Relaxed crystal structures

LiTlCl4 (C2/m), relaxed in r2SCAN+rVV10:
{"group": "C2/m", "cell": {"a": 13.166, "b": 3.846, "c": 6.352, "beta": 117.42}, "sites": [["Li", "2a", 0, 0, 0], ["Tl", "2d", 0, 0.5, 0.5], ["Cl", "4i", 0.1278, 0, 0.7994], ["Cl", "4i", 0.3826, 0, 0.7141]]}

LiCoF4 (P21/c), relaxed in r2SCAN+rVV10:
{"group": "P2_1/c", "cell": {"a": 5.402, "b": 4.608, "c": 5.557, "beta": 114.91}, "sites": [["Co", "2a", 0, 0, 0], ["Li", "2d", 0.5, 0, 0.5], ["F", "4e", 0.1494, 0.2874, 0.8375], ["F", "4e", 0.3254, 0.8085, 0.1339]]}

LiAgF4 (P21/c), relaxed in r2SCAN+rVV10:
{"group": "P2_1/c", "cell": {"a": 5.353, "b": 4.736, "c": 6.069, "beta": 110.16}, "sites": [["Ag", "2a", 0, 0, 0], ["Li", "2d", 0.5, 0, 0.5], ["F", "4e", 0.1671, 0.3166, 0.911], ["F", "4e", 0.3429, 0.8278, 0.1634]]}

LiCuF4 (P21/c), relaxed in r2SCAN+rVV10:
{"group": "P2_1/c", "cell": {"a": 5.214, "b": 4.501, "c": 5.803, "beta": 112.73}, "sites": [["Cu", "2a", 0, 0, 0], ["Li", "2d", 0.5, 0, 0.5], ["F", "4e", 0.1522, 0.2779, 0.8801], ["F", "4e", 0.3284, 0.8266, 0.1493]]}

LiRhF4 (P21/c), relaxed in r2SCAN+rVV10:
{"group": "P2_1/c", "cell": {"a": 5.603, "b": 4.524, "c": 5.536, "beta": 113.74}, "sites": [["Rh", "2a", 0, 0, 0], ["Li", "2d", 0.5, 0, 0.5], ["F", "4e", 0.1664, 0.2661, 0.8297], ["F", "4e", 0.3287, 0.7786, 0.1596]]}

LiIrF4 (P21/c), relaxed in r2SCAN+rVV10:
{"group": "P2_1/c", "cell": {"a": 5.651, "b": 4.513, "c": 5.598, "beta": 113.23}, "sites": [["Ir", "2a", 0, 0, 0], ["Li", "2d", 0.5, 0, 0.5], ["F", "4e", 0.1717, 0.27, 0.8328], ["F", "4e", 0.3307, 0.7764, 0.1638]]}

LiOsO4 (C2/m), relaxed in r2SCAN+rVV10:
{"group": "C2/m", "cell": {"a": 9.294, "b": 5.667, "c": 4.718, "beta": 92.28}, "sites": [["Os", "4g", 0, 0.2297, 0], ["Li", "4i", 0.2644, 0, 0.4912], ["O", "8j", 0.134, 0.2367, 0.2764], ["O", "4i", 0.1119, 0, 0.7929], ["O", "4i", 0.5916, 0, 0.8253]]}

LiOsO4 (P2/c), relaxed in r2SCAN+rVV10:
{"group": "P2/c", "cell": {"a": 4.687, "b": 5.531, "c": 4.925, "beta": 92.33}, "sites": [["Li", "2e", 0, 0.1662, 0.25], ["Os", "2f", 0.5, 0.6731, 0.25], ["O", "4g", 0.2387, 0.132, 0.614], ["O", "4g", 0.2952, 0.3916, 0.0645]]}

LiRuF4 (Cmmm), relaxed in r2SCAN+rVV10:
{"group": "Cmmm", "cell": {"a": 6.443, "b": 6.587, "c": 3.118}, "sites": [["Li", "2a", 0, 0, 0], ["Ru", "2c", 0.5, 0, 0.5], ["F", "4h", 0.1965, 0, 0.5], ["F", "4i", 0, 0.3044, 0]]}

LiRhF4 (C2/m), relaxed in r2SCAN+rVV10:
{"group": "C2/m", "cell": {"a": 10.536, "b": 5.613, "c": 4.448, "beta": 94.77}, "sites": [["Rh", "2b", 0, 0.5, 0], ["Rh", "2c", 0, 0, 0.5], ["Li", "4e", 0.25, 0.25, 0], ["F", "4i", 0.3412, 0, 0.2002], ["F", "4i", 0.8425, 0, 0.2296], ["F", "8j", 0.0831, 0.2492, 0.2638]]}

LiOsO4 (C2/m), relaxed in r2SCAN:
{"group": "C2/m", "cell": {"a": 9.014, "b": 6.386, "c": 5.848, "beta": 129.71}, "sites": [["Li", "2a", 0, 0, 0], ["Li", "2c", 0, 0, 0.5], ["Os", "4i", 0.4809, 0, 0.2144], ["O", "4i", 0.2905, 0, 0.8098], ["O", "4i", 0.323, 0, 0.307], ["O", "8j", 0.028, 0.2289, 0.2627]]}

LiOsO4 (P-1), relaxed in r2SCAN:
{"group": "P-1", "cell": {"a": 5.524, "b": 5.819, "c": 4.761, "alpha": 89.81, "beta": 93.91, "gamma": 57.85}, "sites": [["Os", "2i", 0.022, 0.2566, 0.9775], ["Li", "2i", 0.475, 0.7618, 0.5076], ["O", "2i", 0.1806, 0.9239, 0.8249], ["O", "2i", 0.214, 0.3834, 0.7968], ["O", "2i", 0.2479, 0.1364, 0.2931], ["O", "2i", 0.7064, 0.4122, 0.7484]]}

LiOsO4 (C2/m), relaxed in r2SCAN:
{"group": "C2/m", "cell": {"a": 7.01, "b": 6.4, "c": 5.808, "beta": 89.97}, "sites": [["Li", "2b", 0, 0.5, 0], ["Li", "2d", 0, 0.5, 0.5], ["Os", "4i", 0.9736, 0, 0.234], ["O", "4i", 0.7949, 0, 0.0034], ["O", "4i", 0.8219, 0, 0.4888], ["O", "8j", 0.0168, 0.2714, 0.2413]]}

LiOsO4 (C2/m), relaxed in r2SCAN+rVV10:
{"group": "C2/m", "cell": {"a": 8.923, "b": 6.36, "c": 5.81, "beta": 129.84}, "sites": [["Li", "2a", 0, 0, 0], ["Li", "2c", 0, 0, 0.5], ["Os", "4i", 0.4824, 0, 0.2154], ["O", "4i", 0.2879, 0, 0.8067], ["O", "4i", 0.3209, 0, 0.3061], ["O", "8j", 0.028, 0.2275, 0.263]]}
